Relaxed point defects in Zr6SbGe (P-4)

Each is one defect in a periodic cell, named by the atoms that it adds and removes. Nearby atoms may have rearranged, and its site needn't be the most stable one. Unless it was free, the lattice is the bulk crystal's, which may come from another functional.

One Zr vacancy (Ge8Sb8Zr47, net moment 0.6 μB), relaxed in r2SCAN:
63
Lattice="0 0 11.2318 11.2403 0 0 0 11.2403 0" pbc="T T T"
Zr 6.398 1.296 0.084
Zr 3.231 2.105 0.06
Zr 7.982 9.179 0.091
Zr 4.768 10.02 0.251
Sb 0.35 2.292 1.207
Zr 7.193 5.314 1.206
Zr 4.044 5.904 1.217
Sb 10.73 9.004 1.221
Ge 5.173 3.354 1.618
Ge 6.083 7.861 1.63
Zr 1.638 10.958 1.607
Zr 7.703 2.471 2.73
Zr 10.273 4.528 2.661
Zr 0.968 6.764 2.651
Zr 2.478 3.608 2.775
Zr 8.761 7.584 2.819
Zr 3.624 8.748 2.812
Zr 4.524 0.973 2.962
Zr 6.678 10.144 3.105
Zr 0.299 1.627 4.014
Ge 7.865 5.138 3.974
Ge 3.369 6.072 3.981
Zr 10.954 9.606 4.034
Sb 8.928 0.415 4.338
Zr 5.332 4.012 4.384
Zr 5.909 7.198 4.419
Sb 2.355 10.79 4.415
Zr 1.258 4.753 5.341
Zr 10 6.474 5.362
Zr 9.127 3.233 5.506
Zr 2.101 7.975 5.562
Zr 3.25 2.101 5.659
Zr 7.997 9.137 5.67
Zr 6.495 1.24 5.801
Zr 4.769 9.999 5.857
Sb 0.428 2.371 6.791
Zr 7.199 5.334 6.828
Zr 4.056 5.913 6.839
Sb 10.787 8.883 6.806
Zr 9.601 0.302 7.233
Ge 5.171 3.358 7.227
Zr 1.602 10.953 7.204
Ge 6.094 7.895 7.268
Zr 10.252 4.502 8.291
Zr 0.964 6.758 8.31
Zr 7.622 2.457 8.445
Zr 2.47 3.637 8.415
Zr 8.753 7.636 8.438
Zr 3.608 8.746 8.424
Zr 4.506 1.005 8.596
Zr 6.789 10.276 8.654
Zr 0.321 1.641 9.598
Ge 7.865 5.184 9.593
Ge 3.352 6.088 9.617
Zr 10.944 9.62 9.618
Zr 5.319 4.047 9.998
Zr 5.903 7.217 10.023
Sb 2.352 10.792 10.034
Sb 8.968 0.481 10.192
Zr 1.218 4.748 10.996
Zr 10.012 6.523 10.995
Zr 9.174 3.302 11.132
Zr 2.063 7.99 11.19

One Ge vacancy (Ge7Sb8Zr48, net moment 0.9 μB), relaxed in r2SCAN:
63
Lattice="0 0 11.2318 11.2403 0 0 0 11.2403 0" pbc="T T T"
Zr 3.266 2.106 0.073
Zr 7.984 9.141 0.063
Zr 6.484 1.237 0.259
Zr 4.768 9.992 0.274
Sb 0.454 2.368 1.187
Zr 7.238 5.327 1.155
Zr 4.049 5.913 1.226
Sb 10.766 8.853 1.201
Zr 9.639 0.29 1.6
Ge 5.18 3.388 1.632
Ge 6.09 7.85 1.635
Zr 1.6 10.937 1.607
Zr 10.228 4.487 2.679
Zr 0.978 6.711 2.655
Zr 7.618 2.456 2.776
Zr 2.499 3.621 2.821
Zr 3.614 8.751 2.814
Zr 8.728 7.574 2.867
Zr 4.502 0.996 2.956
Zr 6.752 10.233 2.962
Zr 0.29 1.606 4.003
Ge 3.363 6.08 3.992
Zr 10.936 9.617 4.01
Sb 8.884 0.433 4.423
Zr 5.396 4.083 4.39
Zr 5.888 7.202 4.422
Sb 2.358 10.797 4.429
Zr 1.233 4.775 5.365
Zr 10.044 6.484 5.393
Zr 9.127 3.287 5.453
Zr 2.107 7.991 5.559
Zr 3.266 2.119 5.663
Zr 7.999 9.103 5.664
Zr 6.468 1.292 5.81
Zr 4.77 10.015 5.868
Sb 0.433 2.364 6.791
Zr 7.214 5.363 6.798
Zr 4.056 5.91 6.826
Sb 10.801 8.896 6.816
Zr 9.626 0.308 7.21
Ge 5.165 3.379 7.245
Zr 1.615 10.956 7.225
Ge 6.08 7.888 7.259
Zr 10.223 4.513 8.181
Zr 0.995 6.747 8.274
Zr 7.631 2.492 8.392
Zr 2.492 3.618 8.412
Zr 8.754 7.634 8.424
Zr 3.624 8.76 8.423
Zr 4.489 0.99 8.551
Zr 6.74 10.261 8.578
Zr 0.301 1.611 9.624
Ge 7.88 5.153 9.566
Ge 3.377 6.082 9.607
Zr 10.942 9.636 9.64
Sb 8.879 0.456 10.035
Zr 5.345 4.046 10.015
Zr 5.921 7.192 10.022
Sb 2.367 10.792 10.052
Zr 10.012 6.468 10.947
Zr 1.258 4.766 10.975
Zr 9.15 3.258 11.162
Zr 2.092 7.977 11.179

One Sb vacancy (Ge8Sb7Zr48), relaxed in r2SCAN:
63
Lattice="0 0 11.2318 11.2403 0 0 0 11.2403 0" pbc="T T T"
Zr 3.266 2.077 0.074
Zr 7.97 9.168 0.066
Zr 4.753 10.001 0.271
Zr 6.534 1.223 0.365
Sb 0.436 2.321 1.194
Zr 7.196 5.317 1.238
Zr 4.052 5.895 1.218
Sb 10.776 8.901 1.184
Ge 5.183 3.354 1.639
Ge 6.078 7.875 1.627
Zr 1.603 10.938 1.612
Zr 9.546 0.281 1.762
Zr 10.281 4.431 2.744
Zr 0.968 6.753 2.668
Zr 2.48 3.583 2.822
Zr 8.732 7.676 2.829
Zr 3.605 8.749 2.808
Zr 4.502 0.953 2.951
Zr 7.629 2.43 2.978
Zr 6.75 10.281 2.958
Zr 0.143 1.556 4.041
Ge 7.873 5.175 3.992
Ge 3.359 6.079 3.979
Zr 10.875 9.702 4.022
Zr 5.329 4.063 4.404
Zr 5.913 7.193 4.399
Sb 2.337 10.798 4.425
Zr 1.233 4.753 5.339
Zr 10.008 6.499 5.341
Zr 2.071 7.978 5.538
Zr 9.153 3.294 5.586
Zr 8.001 9.184 5.583
Zr 3.268 2.084 5.668
Zr 6.58 1.212 5.794
Zr 4.774 10.035 5.863
Sb 0.451 2.354 6.793
Zr 7.199 5.345 6.844
Zr 4.047 5.91 6.829
Sb 10.773 8.905 6.797
Zr 9.551 0.328 7.104
Ge 5.187 3.349 7.224
Ge 6.101 7.898 7.227
Zr 1.6 10.948 7.211
Zr 10.275 4.486 8.323
Zr 0.981 6.759 8.285
Zr 7.646 2.5 8.401
Zr 2.509 3.589 8.422
Zr 8.751 7.631 8.417
Zr 3.614 8.755 8.404
Zr 4.485 0.958 8.509
Zr 6.772 10.272 8.55
Zr 0.288 1.616 9.602
Ge 7.881 5.162 9.622
Ge 3.371 6.073 9.603
Zr 10.92 9.639 9.607
Zr 5.345 4.03 10.007
Zr 5.915 7.2 10.01
Sb 2.351 10.786 10.039
Sb 8.899 0.466 10.059
Zr 1.241 4.739 10.975
Zr 10.015 6.484 10.97
Zr 9.159 3.27 11.193
Zr 2.081 7.971 11.169
